Relaxed surfaces of Sc4Ge7Cl (Cmcm)

Miller indices refer to the conventional cell with roughly a = 3.8 Å, b = 62.1 Å, c = 3.8 Å. A slab's termination, or an adsorbate's site, needn't be the most stable one. Unless it was free, the lattice is the bulk crystal's, which may come from another functional.

A (010) slab (2 Cl, 14 Ge and 8 Sc atoms), relaxed in r2SCAN+rVV10:
24
Lattice="3.7574 0 0 0 3.804 0 0 0 43.9098" pbc="T T F"
Cl 2.818 0 7.315
Sc 0.939 1.902 8.46
Ge 0.939 0 10.55
Ge 2.818 1.902 10.56
Sc 2.818 0 12.773
Ge 0.939 1.902 13.585
Ge 2.818 1.902 15.237
Sc 0.939 0 15.962
Ge 0.939 1.902 18.14
Ge 2.818 0 18.218
Sc 2.818 1.902 20.397
Ge 0.939 0 21.116
Ge 2.818 0 22.794
Sc 0.939 1.902 23.513
Ge 0.939 0 25.692
Ge 2.818 1.902 25.77
Sc 2.818 0 27.947
Ge 0.939 1.902 28.673
Ge 2.818 1.902 30.325
Sc 0.939 0 31.137
Ge 0.939 1.902 33.35
Ge 2.818 0 33.36
Sc 2.818 1.902 35.45
Cl 0.939 0 36.595

A (191) slab (10 Cl, 70 Ge and 40 Sc atoms), relaxed in r2SCAN+rVV10 with the first 45 atoms held:
120
Lattice="5.3468 0 0 -1.4853 33.1045 0 0 0 27.3296" pbc="T T F"
Sc 0.924 8.625 11.373
Ge -0.495 27.116 11.412
Ge 2.178 27.175 11.435
Ge 3.532 23.931 11.605
Sc 0.858 24.595 11.863
Sc -0.462 21.215 11.98
Ge 2.211 21.879 12.239
Ge 3.565 18.635 12.408
Ge 0.891 18.694 12.431
Sc 0.957 4.08 12.47
Ge 2.244 15.44 12.596
Cl 3.631 5.014 12.834
Ge 2.31 1.631 12.949
Ge 4.984 1.625 12.947
Sc 3.598 12.661 12.947
Sc -0.429 16.113 12.859
Ge 2.178 31.425 13.093
Ge 0.924 13.414 13.241
Ge -0.396 10.11 13.387
Ge 2.277 10.103 13.384
Sc -0.495 32.178 13.386
Cl 0.957 6.72 13.5
Sc 3.532 28.725 13.474
Ge 0.858 29.399 13.737
Sc 3.631 7.654 13.864
Ge 2.211 26.145 13.903
Ge -0.462 26.203 13.925
Ge 0.891 22.96 14.095
Sc 3.565 23.623 14.354
Sc 2.244 20.244 14.47
Ge -0.429 20.907 14.729
Ge 0.924 17.664 14.899
Ge 3.598 17.722 14.921
Sc 3.664 3.109 14.96
Ge -0.396 14.468 15.087
Cl 0.99 4.042 15.324
Sc 2.277 15.142 15.35
Ge 2.343 0.653 15.437
Ge 5.017 0.659 15.44
Sc 0.957 11.69 15.438
Ge -0.462 30.453 15.583
Ge 3.631 12.443 15.731
Ge -0.363 9.132 15.875
Ge 2.31 9.138 15.877
Sc 2.211 31.206 15.877
Ge 2.288 17.054 7.161
Ge 3.569 0.188 7.915
Cl 3.586 6.862 7.869
Ge 2.125 19.435 7.876
Ge 2.267 3.522 8.016
Ge 4.927 3.534 7.996
Sc 0.932 5.929 8.001
Sc -0.523 17.962 8.002
Sc 3.444 14.564 8.084
Ge 0.75 15.391 8.097
Sc 0.903 0.995 8.405
Ge 2.253 11.931 8.385
Ge -0.468 12.003 8.434
Cl 0.91 8.539 8.628
Sc 3.306 30.836 8.587
Ge 0.663 31.429 8.633
Ge 0.925 24.54 8.732
Ge 0.323 26.989 8.881
Sc 3.57 9.511 9.02
Ge 2.465 28.176 8.969
Sc 3.408 25.537 9.414
Sc 2.095 22.078 9.511
Ge -0.609 22.932 9.625
Ge 0.744 19.588 10.005
Ge 3.581 19.649 10.009
Sc 3.6 5.022 10.071
Ge -0.467 16.368 10.124
Sc 2.195 17.076 10.267
Ge 2.258 2.579 10.435
Ge 4.925 2.593 10.44
Sc 0.892 13.646 10.418
Cl 0.926 5.918 10.517
Ge -0.575 32.423 10.624
Ge 3.557 14.343 10.767
Sc 3.559 0.028 10.874
Ge -0.421 11.077 10.883
Ge 2.248 11.094 10.89
Cl 3.6 7.682 11.044
Sc 0.829 29.684 10.952
Ge 3.491 30.373 11.251
Cl 3.65 5.817 15.822
Sc 0.905 27.735 16.078
Ge 3.571 28.413 16.216
Sc 0.958 6.71 16.261
Ge 2.218 25.192 16.339
Ge -0.485 25.122 16.466
Ge 3.599 21.97 16.601
Sc 0.926 22.632 16.902
Sc -0.308 19.237 17.056
Ge 2.364 19.838 17.171
Sc 1.012 2.228 17.321
Ge 3.62 16.669 17.31
Ge 1.112 16.702 17.353
Cl 3.663 3.204 17.713
Ge 2.344 13.374 17.733
Sc -0.337 14.19 17.812
Sc 3.62 10.73 17.902
Ge 0.867 32.908 17.925
Ge 3.574 32.877 17.903
Ge 2.372 29.455 18.195
Sc 3.614 5.814 18.342
Ge 2.272 8.235 18.325
Ge 4.954 8.21 18.323
Sc -0.349 30.332 18.257
Ge 0.847 11.594 18.352
Sc 3.705 26.825 18.412
Cl 0.98 4.891 18.482
Ge -0.72 24.183 18.89
Ge 1.397 25.441 18.862
Ge 0.82 27.875 19.135
Ge 1.17 20.875 19.185
Sc 3.857 21.513 19.252
Sc 2.441 18.311 19.352
Ge -0.268 16.848 19.458
Ge -0.281 19.193 20.296

A (190) slab (8 Cl, 56 Ge and 32 Sc atoms), relaxed in r2SCAN+rVV10 with the first 39 atoms held:
96
Lattice="3.7574 0 0 0 35.2737 0 0 0 28.794" pbc="T T F"
Sc 0.939 11.511 11.867
Ge 2.818 19.312 11.888
Ge 2.818 22.886 12.08
Sc 2.818 34.639 12.082
Ge 0.939 14.345 12.469
Sc 0.939 29.929 12.521
Ge 2.818 2.441 12.551
Ge 0.939 17.866 12.691
Sc 2.818 25.652 12.72
Ge 2.818 5.962 12.772
Sc 0.939 20.941 13.159
Ge 0.939 32.695 13.161
Ge 0.939 0.995 13.353
Sc 2.818 8.796 13.374
Ge 0.939 23.803 13.746
Sc 0.939 3.996 13.863
Ge 2.818 11.812 13.876
Cl 0.939 27.451 13.897
Ge 2.818 15.323 14.102
Ge 0.939 6.83 14.465
Ge 0.939 10.341 14.692
Sc 2.818 18.157 14.704
Cl 2.818 29.976 14.671
Ge 2.818 33.624 14.821
Sc 0.939 13.357 15.193
Ge 2.818 21.158 15.214
Sc 2.818 1.212 15.408
Ge 2.818 24.732 15.406
Ge 0.939 16.191 15.796
Sc 0.939 31.775 15.847
Ge 2.818 4.287 15.877
Ge 0.939 19.712 16.017
Sc 2.818 27.498 16.046
Ge 2.818 7.808 16.098
Sc 0.939 22.787 16.485
Ge 0.939 34.541 16.488
Ge 0.939 2.841 16.679
Sc 2.818 10.642 16.7
Ge 0.939 25.649 17.072
Ge 2.818 11.79 7.425
Sc 2.818 14.479 8.228
Cl 2.818 26.352 8.187
Ge 2.818 30.023 8.186
Ge 2.818 17.542 8.373
Sc 0.939 9.916 8.495
Ge 2.818 21.361 8.678
Ge 2.818 0.493 9.026
Ge 0.939 12.556 9.036
Sc 2.818 32.713 8.961
Ge 0.939 16.208 9.22
Sc 0.939 28.086 9.278
Ge 2.818 4.226 9.432
Sc 2.818 24.029 9.573
Sc 0.939 19.212 9.782
Ge 0.939 30.775 9.782
Ge 0.939 34.471 9.932
Sc 2.818 6.889 10.151
Ge 0.939 22.071 10.253
Sc 0.939 2.119 10.484
Ge 2.818 9.988 10.457
Cl 0.939 25.671 10.736
Ge 2.818 13.51 10.839
Ge 0.939 4.933 11.038
Ge 0.939 8.508 11.283
Sc 2.818 16.334 11.34
Cl 2.818 28.177 11.356
Ge 2.818 31.797 11.573
Sc 0.939 5.84 17.223
Ge 2.818 13.645 17.238
Cl 0.939 29.258 17.214
Ge 2.818 17.191 17.542
Ge 0.939 8.702 17.746
Cl 2.818 31.765 17.834
Ge 0.939 12.187 18.11
Sc 2.818 20.082 18.08
Ge 2.818 0.095 18.326
Sc 0.939 15.204 18.515
Ge 2.818 23 18.636
Sc 2.818 2.997 18.787
Ge 2.818 26.671 18.805
Sc 0.939 33.423 19.001
Ge 0.939 18.044 19.09
Ge 2.818 6.047 19.335
Sc 2.818 29.362 19.293
Ge 0.939 21.692 19.53
Ge 2.818 9.705 19.581
Sc 0.939 24.729 19.658
Ge 0.939 0.854 19.867
Sc 2.818 12.609 20.141
Ge 0.939 4.709 20.187
Sc 0.939 7.757 20.358
Ge 0.939 27.427 20.408
Cl 0.939 31.096 20.384
Ge 2.818 15.801 20.685
Ge 0.939 10.509 21.096
Ge 0.939 14.382 21.333

A (191) slab (10 Cl, 70 Ge and 40 Sc atoms), relaxed in r2SCAN+rVV10 with the first 42 atoms held:
120
Lattice="5.3468 0 0 -1.4853 33.1045 0 0 0 27.1827" pbc="T T F"
Sc 0.792 12.511 11.396
Ge -0.627 31.002 11.435
Ge 2.046 31.06 11.458
Ge 3.4 27.817 11.627
Sc 0.726 28.48 11.886
Sc -0.594 25.101 12.003
Ge 2.079 25.764 12.261
Ge 3.433 22.521 12.431
Sc 0.825 7.966 12.493
Ge 0.759 22.579 12.454
Ge 2.112 19.325 12.619
Cl 3.499 8.899 12.857
Sc -0.561 19.999 12.882
Ge 2.178 5.516 12.972
Ge 4.852 5.51 12.969
Sc 3.466 16.547 12.97
Ge 3.532 2.206 13.115
Ge 0.792 17.299 13.264
Sc 0.858 2.959 13.409
Ge -0.528 13.995 13.41
Ge 2.145 13.989 13.407
Cl 0.825 10.606 13.522
Sc 3.4 32.611 13.497
Ge 2.211 0.18 13.76
Sc 3.499 11.539 13.886
Ge 2.079 30.031 13.925
Ge -0.594 30.089 13.948
Ge 0.759 26.846 14.118
Sc 3.433 27.509 14.376
Sc 2.112 24.13 14.493
Ge -0.561 24.793 14.752
Ge 0.792 21.549 14.921
Ge 3.466 21.608 14.944
Sc 3.532 6.994 14.983
Ge -0.528 18.354 15.11
Cl 0.858 7.928 15.347
Sc 2.145 19.027 15.372
Ge 2.211 4.539 15.46
Ge 4.885 4.545 15.462
Sc 0.825 15.575 15.461
Ge 0.891 1.234 15.606
Ge 3.499 16.328 15.754
Ge 2.126 20.814 7.194
Ge 1.628 23.215 7.559
Ge 3.681 24.611 7.647
Ge 3.438 4.075 7.947
Cl 3.451 10.741 7.892
Sc -0.762 21.894 7.942
Ge 2.135 7.398 8.039
Ge 4.794 7.414 8.018
Sc 0.8 9.807 8.024
Sc 3.291 18.373 8.107
Ge 0.558 19.259 8.142
Sc 0.768 4.877 8.428
Ge 2.088 15.789 8.401
Ge -0.625 15.845 8.461
Sc 4.659 1.615 8.61
Ge 2.014 2.211 8.656
Cl 0.774 12.413 8.653
Ge 0.788 28.434 8.722
Ge 0.184 30.873 8.904
Sc 3.433 13.376 9.048
Ge 2.325 32.063 9.002
Sc 3.272 29.421 9.437
Sc 1.989 25.989 9.501
Ge -0.722 26.829 9.645
Ge 0.69 23.479 10.019
Ge 3.42 23.526 9.96
Sc 3.467 8.904 10.095
Ge -0.624 20.292 10.138
Sc 2.04 20.964 10.26
Sc 0.748 17.523 10.436
Ge 2.125 6.461 10.459
Ge 4.793 6.476 10.463
Cl 0.792 9.8 10.541
Ge 0.779 3.205 10.648
Ge 3.42 18.248 10.791
Sc 3.427 3.912 10.899
Ge -0.563 14.948 10.918
Ge 2.107 14.98 10.904
Sc 2.178 0.469 10.976
Cl 3.464 11.561 11.071
Ge 4.843 1.154 11.272
Cl 3.518 9.705 15.844
Sc 3.571 1.962 15.949
Ge -0.518 13.033 15.934
Ge 2.158 13.039 15.902
Sc 0.776 31.61 16.107
Ge 3.446 32.287 16.243
Sc 0.814 10.602 16.29
Ge 2.093 29.071 16.362
Ge -0.605 28.988 16.489
Ge 3.496 25.851 16.632
Sc 0.827 26.502 16.935
Sc -0.392 23.148 16.97
Ge 2.261 23.725 17.198
Sc 0.882 6.111 17.345
Ge 3.442 20.528 17.366
Cl 3.529 7.088 17.734
Ge 2.151 17.315 17.713
Sc -0.529 18.003 17.817
Ge 2.223 3.684 17.949
Ge 4.931 3.66 17.93
Sc 3.443 14.631 17.936
Ge 3.734 0.208 18.235
Ge 0.484 20.687 18.181
Sc 1.009 1.101 18.282
Ge 2.136 12.119 18.339
Sc 3.48 9.698 18.363
Ge -0.53 12.093 18.375
Ge 0.716 15.471 18.38
Sc 3.581 30.682 18.436
Cl 0.846 8.772 18.506
Ge -0.848 28.025 18.913
Ge 1.259 29.309 18.885
Sc 3.839 25.297 19.242
Ge 0.688 31.741 19.168
Ge 1.124 24.704 19.292
Sc 2.476 22.181 19.383
Ge -0.21 22.704 19.948

A (081) slab (8 Cl, 56 Ge and 32 Sc atoms), relaxed in r2SCAN+rVV10:
96
Lattice="3.804 0 0 1.902 34.3087 0 0 0 27.5985" pbc="T T F"
Ge 3.804 33.003 7.196
Ge 1.902 24.352 7.393
Ge 3.804 15.853 7.629
Ge 3.804 3.298 7.762
Cl 3.804 6.95 7.786
Ge 3.804 29.076 7.807
Ge 3.804 11.936 8.147
Ge 1.902 20.559 8.059
Sc 3.804 0.493 8.31
Sc 3.804 26.169 8.357
Sc 1.902 31.17 8.498
Sc 1.902 17.672 8.61
Sc 3.804 22.647 8.765
Sc 1.902 5.224 8.867
Sc 1.902 14.081 8.98
Sc 3.804 9.245 9.146
Ge 1.902 28.108 9.182
Ge 1.902 2.509 9.309
Ge 3.804 19.643 9.458
Ge 1.902 11.175 9.63
Ge 3.804 33.099 9.626
Ge 1.902 24.644 9.826
Ge 3.804 16.137 10.054
Cl 1.902 7.651 10.351
Ge 3.804 30.741 10.53
Ge 1.902 22.325 10.816
Cl 3.804 5.163 10.947
Ge 3.804 1.572 11.038
Ge 3.804 13.852 11.059
Ge 3.804 27.434 11.089
Ge 1.902 18.962 11.342
Ge 3.804 10.522 11.626
Sc 1.902 33.076 11.66
Sc 3.804 24.602 11.855
Sc 1.902 3.459 12.033
Sc 1.902 16.145 12.093
Sc 1.902 29.385 12.051
Sc 3.804 20.944 12.307
Sc 3.804 7.785 12.355
Sc 1.902 12.474 12.567
Ge 1.902 0.737 12.664
Ge 1.902 26.557 12.82
Ge 3.804 31.504 12.987
Ge 3.804 18.096 13.066
Ge 1.902 9.692 13.257
Ge 1.902 23.115 13.273
Cl 1.902 6.073 13.476
Ge 3.804 14.661 13.501
Cl 3.804 3.547 14.122
Ge 3.804 29.267 14.097
Ge 1.902 20.813 14.325
Ge 1.902 34.236 14.342
Ge 3.804 25.832 14.532
Ge 3.804 12.424 14.612
Ge 1.902 17.371 14.778
Ge 3.804 8.882 14.935
Sc 1.902 31.454 15.032
Sc 1.902 1.834 15.243
Sc 3.804 22.984 15.292
Sc 1.902 14.543 15.547
Sc 1.902 27.783 15.505
Sc 3.804 6.16 15.566
Sc 3.804 19.326 15.743
Sc 1.902 10.852 15.938
Ge 3.804 33.406 15.972
Ge 1.902 24.966 16.257
Ge 3.804 16.494 16.51
Ge 3.804 30.076 16.539
Ge 1.902 8.047 16.561
Cl 1.902 4.456 16.651
Ge 1.902 21.603 16.782
Ge 3.804 13.187 17.068
Cl 3.804 1.968 17.247
Ge 3.804 27.791 17.545
Ge 1.902 19.284 17.772
Ge 3.804 10.829 17.972
Ge 1.902 32.753 17.969
Ge 3.804 24.285 18.141
Ge 3.804 7.111 18.289
Ge 1.902 15.82 18.416
Sc 1.902 0.374 18.452
Sc 1.902 29.847 18.619
Sc 3.804 4.396 18.731
Sc 3.804 21.281 18.833
Sc 1.902 26.256 18.989
Sc 1.902 12.757 19.101
Sc 3.804 17.759 19.242
Sc 1.902 9.126 19.288
Ge 1.902 23.369 19.539
Ge 3.804 31.992 19.451
Cl 1.902 2.669 19.812
Ge 1.902 6.322 19.836
Ge 3.804 14.852 19.791
Ge 3.804 28.075 19.969
Ge 1.902 19.575 20.206
Ge 3.804 10.925 20.403

A (151) slab (8 Cl, 56 Ge and 32 Sc atoms), relaxed in r2SCAN+rVV10 with the first 38 atoms held:
96
Lattice="5.3468 0 0 -1.4192 31.5573 0 0 0 25.2655" pbc="T T F"
Ge 0.759 6.616 10.642
Sc 3.433 7.406 10.813
Sc 3.4 20.188 10.848
Ge 0.726 20.978 11.019
Sc 2.046 27.917 11.155
Ge -0.627 28.612 11.305
Sc 2.112 4.011 11.445
Ge 4.786 4.718 11.598
Sc 0.759 11.64 11.73
Ge -0.594 17.738 11.684
Ge 2.079 17.732 11.683
Cl 3.433 12.619 11.943
Ge 0.726 25.437 11.985
Ge 3.4 25.498 11.998
Ge 0.792 1.531 12.275
Ge 3.466 1.592 12.288
Cl 0.759 14.409 12.331
Sc 3.433 15.389 12.543
Ge 2.112 9.297 12.59
Ge 4.786 9.29 12.589
Ge -0.594 22.311 12.675
Sc 2.079 23.017 12.828
Ge 3.4 29.973 12.968
Sc 0.726 30.669 13.119
Ge 3.466 6.05 13.255
Sc 0.792 6.84 13.426
Sc 0.759 19.622 13.46
Ge 3.433 20.412 13.631
Sc -0.594 27.351 13.767
Ge 2.079 28.046 13.918
Sc 4.819 3.445 14.058
Ge 2.145 4.152 14.211
Sc 3.466 11.074 14.343
Ge -0.561 17.166 14.296
Ge 2.112 17.172 14.297
Cl 0.792 12.053 14.555
Ge 0.759 24.932 14.611
Ge 3.433 24.87 14.597
Ge -0.639 23.422 7.336
Ge 3.32 31.165 7.622
Sc 2.005 24.085 7.733
Ge 3.474 7.102 7.912
Sc 2.055 0.207 8.005
Ge 3.334 21.589 8.251
Sc 0.748 7.908 8.35
Sc 0.61 20.801 8.377
Ge 1.968 29.28 8.526
Sc -0.756 28.543 8.641
Ge 2.041 5.347 8.837
Sc 4.691 4.631 8.91
Ge -0.593 18.215 9.139
Ge 2.065 18.265 9.165
Cl 0.747 13.119 9.267
Ge 3.369 26.001 9.328
Ge 0.659 26.067 9.378
Sc 3.414 12.189 9.506
Ge 3.45 2.094 9.571
Ge 0.731 2.148 9.667
Cl 3.417 14.894 9.756
Ge 2.066 9.869 9.947
Ge 4.773 9.868 10.001
Sc 0.739 15.901 10.053
Ge 2.06 22.845 10.082
Sc -0.653 23.566 10.249
Ge 0.692 30.518 10.366
Sc 3.326 31.223 10.55
Ge 0.86 0.989 14.829
Cl 3.449 13.857 14.76
Ge 3.499 0.965 14.877
Sc 0.748 14.835 15.054
Ge 2.141 8.783 15.176
Ge 4.788 8.758 15.238
Sc -0.557 22.442 15.445
Ge 2.125 21.64 15.455
Ge 0.879 29.32 15.748
Sc 3.522 30.158 15.727
Ge 0.961 5.353 16.007
Sc 3.421 19.07 16.038
Sc 3.694 6.324 16.052
Sc 2.232 26.782 16.334
Ge 0.689 19.944 16.369
Sc 2.345 2.857 16.601
Sc 0.763 10.632 16.753
Ge -0.579 16.639 16.803
Ge 2.046 16.66 16.806
Ge -0.609 27.848 16.902
Ge -0.014 25.392 17.049
Cl 3.347 11.609 17.074
Ge 3.165 24.162 17.054
Ge 0.008 1.523 17.222
Sc 3.4 14.31 17.245
Ge 3.216 0.235 17.327
Ge 4.812 3.956 17.281
Ge 1.615 7.51 17.359
Cl 0.686 13.385 17.541
Ge 4.735 8.483 17.813

A (151) slab (8 Cl, 56 Ge and 32 Sc atoms), relaxed in r2SCAN+rVV10 with the first 34 atoms held:
96
Lattice="5.3468 0 0 -1.4192 31.5573 0 0 0 25.0732" pbc="T T F"
Sc 2.013 24.15 10.616
Ge 3.334 31.106 10.755
Sc 2.079 0.244 10.906
Ge 3.4 7.182 11.042
Sc 0.726 7.972 11.213
Sc 0.693 20.755 11.248
Ge 3.367 21.544 11.419
Sc -0.66 28.483 11.555
Ge 2.013 29.179 11.705
Sc 4.753 4.577 11.845
Ge 2.079 5.284 11.998
Sc 3.4 12.206 12.13
Ge -0.627 18.298 12.083
Ge 2.046 18.304 12.084
Cl 0.726 13.185 12.343
Ge 3.367 26.003 12.385
Ge 0.693 26.064 12.398
Ge 3.433 2.097 12.675
Ge 0.759 2.158 12.688
Cl 3.4 14.975 12.731
Sc 0.726 15.955 12.943
Ge 2.079 9.856 12.989
Ge 4.753 9.863 12.99
Ge 2.046 22.877 13.075
Sc -0.627 23.583 13.228
Ge 0.693 30.539 13.368
Sc 3.367 31.235 13.519
Ge 0.759 6.616 13.654
Sc 3.433 7.406 13.826
Sc 3.4 20.188 13.86
Ge 0.726 20.978 14.031
Sc 2.046 27.917 14.167
Ge -0.627 28.612 14.318
Sc 2.112 4.011 14.458
Ge 3.691 3.465 7.626
Cl 3.586 16.161 7.634
Ge 1.547 2.194 7.703
Ge 2.011 23.997 7.701
Ge 0.686 31.296 7.817
Ge 2.171 11.166 7.882
Ge 0.108 9.859 7.968
Ge 0.763 7.424 8.147
Sc 0.607 17.115 8.14
Sc -0.686 24.649 8.121
Sc 4.599 0.829 8.347
Ge 0.648 22.161 8.645
Sc 3.215 8.525 8.674
Sc 3.27 21.409 8.767
Sc 1.874 29.013 9.035
Ge -0.824 29.804 8.953
Sc 1.966 5.088 9.244
Ge 4.598 5.926 9.222
Ge 2.062 18.883 9.523
Ge -0.691 18.953 9.478
Sc 0.745 12.668 9.721
Ge 0.635 26.556 9.739
Ge 3.289 26.601 9.773
Cl 3.496 13.662 9.876
Cl 0.799 15.461 10.037
Ge 0.704 2.694 10.119
Ge 3.405 2.714 10.078
Ge 2.12 10.422 10.369
Ge 4.723 10.391 10.445
Sc 3.394 16.503 10.362
Ge -0.628 23.404 10.479
Ge 4.753 4.756 14.594
Ge -0.597 17.77 14.628
Sc 0.732 11.657 14.712
Ge 2.006 17.738 14.704
Cl 3.327 12.699 15.037
Ge 0.721 25.447 14.995
Ge 3.422 25.467 14.954
Cl 0.63 14.498 15.197
Ge 0.837 1.559 15.3
Ge 3.491 1.605 15.334
Sc 3.381 15.493 15.352
Ge 4.817 9.207 15.595
Ge 2.064 9.277 15.55
Sc 2.16 23.073 15.829
Ge -0.473 22.235 15.851
Sc 0.832 30.705 16.038
Ge 3.531 29.914 16.12
Sc 0.856 6.752 16.307
Ge 3.478 5.999 16.428
Sc 0.91 19.635 16.399
Sc -0.473 27.332 16.726
Sc 3.519 11.046 16.933
Ge 3.363 20.736 16.926
Sc 4.812 3.511 16.952
Ge 4.018 18.301 17.106
Ge 1.955 16.995 17.191
Ge 2.02 28.422 17.256
Ge 2.115 4.164 17.372
Cl 0.54 12 17.439
Ge 0.434 24.695 17.447
Ge 2.579 25.967 17.37

A (191) slab (10 Cl, 70 Ge and 40 Sc atoms), relaxed in r2SCAN+rVV10 with the first 46 atoms held:
120
Lattice="5.3468 0 0 -1.4853 33.1045 0 0 0 27.2357" pbc="T T F"
Sc 3.499 3.93 11.347
Ge -0.561 14.96 11.345
Ge 2.112 14.967 11.347
Sc 2.178 0.478 11.435
Cl 3.466 11.577 11.46
Ge 4.852 1.151 11.698
Sc 0.792 12.511 11.824
Ge -0.627 31.002 11.863
Ge 2.046 31.06 11.886
Ge 3.4 27.817 12.056
Sc 0.726 28.48 12.314
Sc -0.594 25.101 12.431
Ge 2.079 25.764 12.69
Sc 0.825 7.966 12.921
Ge 3.433 22.521 12.859
Ge 0.759 22.579 12.882
Ge 2.112 19.325 13.048
Cl 3.499 8.899 13.285
Sc -0.561 19.999 13.31
Ge 2.178 5.516 13.4
Ge 4.852 5.51 13.398
Sc 3.466 16.547 13.398
Ge 3.532 2.206 13.544
Ge 0.792 17.299 13.692
Sc 0.858 2.959 13.837
Ge -0.528 13.995 13.838
Ge 2.145 13.989 13.836
Sc 3.4 32.611 13.925
Cl 0.825 10.606 13.951
Ge 2.211 0.18 14.188
Sc 3.499 11.539 14.315
Ge 2.079 30.031 14.354
Ge -0.594 30.089 14.376
Ge 0.759 26.846 14.546
Sc 3.433 27.509 14.805
Sc 2.112 24.13 14.921
Ge -0.561 24.793 15.18
Ge 0.792 21.549 15.35
Sc 3.532 6.994 15.411
Ge 3.466 21.608 15.373
Ge -0.528 18.354 15.538
Cl 0.858 7.928 15.776
Sc 2.145 19.027 15.801
Ge 2.211 4.539 15.888
Ge 4.885 4.545 15.891
Sc 0.825 15.575 15.889
Ge 2.176 20.827 7.627
Sc -0.801 27.186 7.586
Ge 1.948 27.843 7.646
Ge 1.589 23.24 7.892
Ge 3.661 24.563 7.95
Cl 3.473 10.727 8.301
Ge 3.592 4.019 8.424
Ge 4.847 7.406 8.44
Sc 0.839 9.802 8.443
Sc -0.724 21.891 8.362
Ge 2.181 7.381 8.462
Sc 3.316 18.393 8.541
Ge 0.589 19.29 8.579
Sc 0.849 4.872 8.871
Ge -0.609 15.842 8.883
Ge 2.098 15.808 8.855
Sc 4.794 1.469 9.024
Ge 2.124 2.207 9.065
Cl 0.79 12.411 9.075
Ge 0.588 29.118 9.283
Ge -0.672 31.9 9.448
Ge 2.024 31.953 9.375
Sc 3.441 13.389 9.464
Sc 3.258 29.417 9.807
Sc 2.084 26.11 9.936
Ge -0.551 26.887 10.226
Ge 3.488 23.603 10.336
Ge 0.774 23.537 10.443
Sc 3.503 8.9 10.517
Ge -0.602 20.33 10.58
Sc 2.067 20.999 10.682
Ge 2.159 6.464 10.898
Ge 4.834 6.472 10.884
Sc 0.755 17.541 10.853
Cl 0.805 9.796 10.963
Ge 0.84 3.165 11.054
Ge 3.432 18.28 11.218
Ge 0.892 1.225 16.018
Ge 3.484 16.34 16.182
Cl 3.519 9.71 16.273
Ge 2.165 13.041 16.338
Sc 3.569 1.965 16.383
Ge -0.51 13.034 16.352
Sc 0.772 31.611 16.554
Sc 0.821 10.605 16.718
Ge 3.44 32.279 16.656
Ge 2.065 29.072 16.792
Ge -0.649 29.006 16.9
Ge 3.39 25.723 17.009
Sc 0.755 26.5 17.3
Sc -0.419 23.193 17.428
Sc 0.883 6.116 17.772
Ge 3.511 20.71 17.788
Ge 0.815 20.656 17.861
Ge 2.25 23.492 17.953
Cl 3.534 7.094 18.161
Ge 2.199 17.298 18.171
Sc -0.471 18.037 18.212
Ge 2.226 3.697 18.381
Ge 4.933 3.663 18.353
Sc 3.475 14.633 18.364
Ge 3.735 0.216 18.657
Sc 1.007 1.112 18.695
Sc 3.484 9.703 18.792
Ge -0.524 12.099 18.795
Ge 2.142 12.124 18.774
Ge 0.732 15.486 18.812
Cl 0.85 8.778 18.934
Sc 3.562 30.719 18.874
Ge -0.823 28.047 19.286
Ge 1.249 29.37 19.343
Ge 0.891 24.766 19.59
Ge 0.662 31.783 19.608
Sc 3.64 25.424 19.65
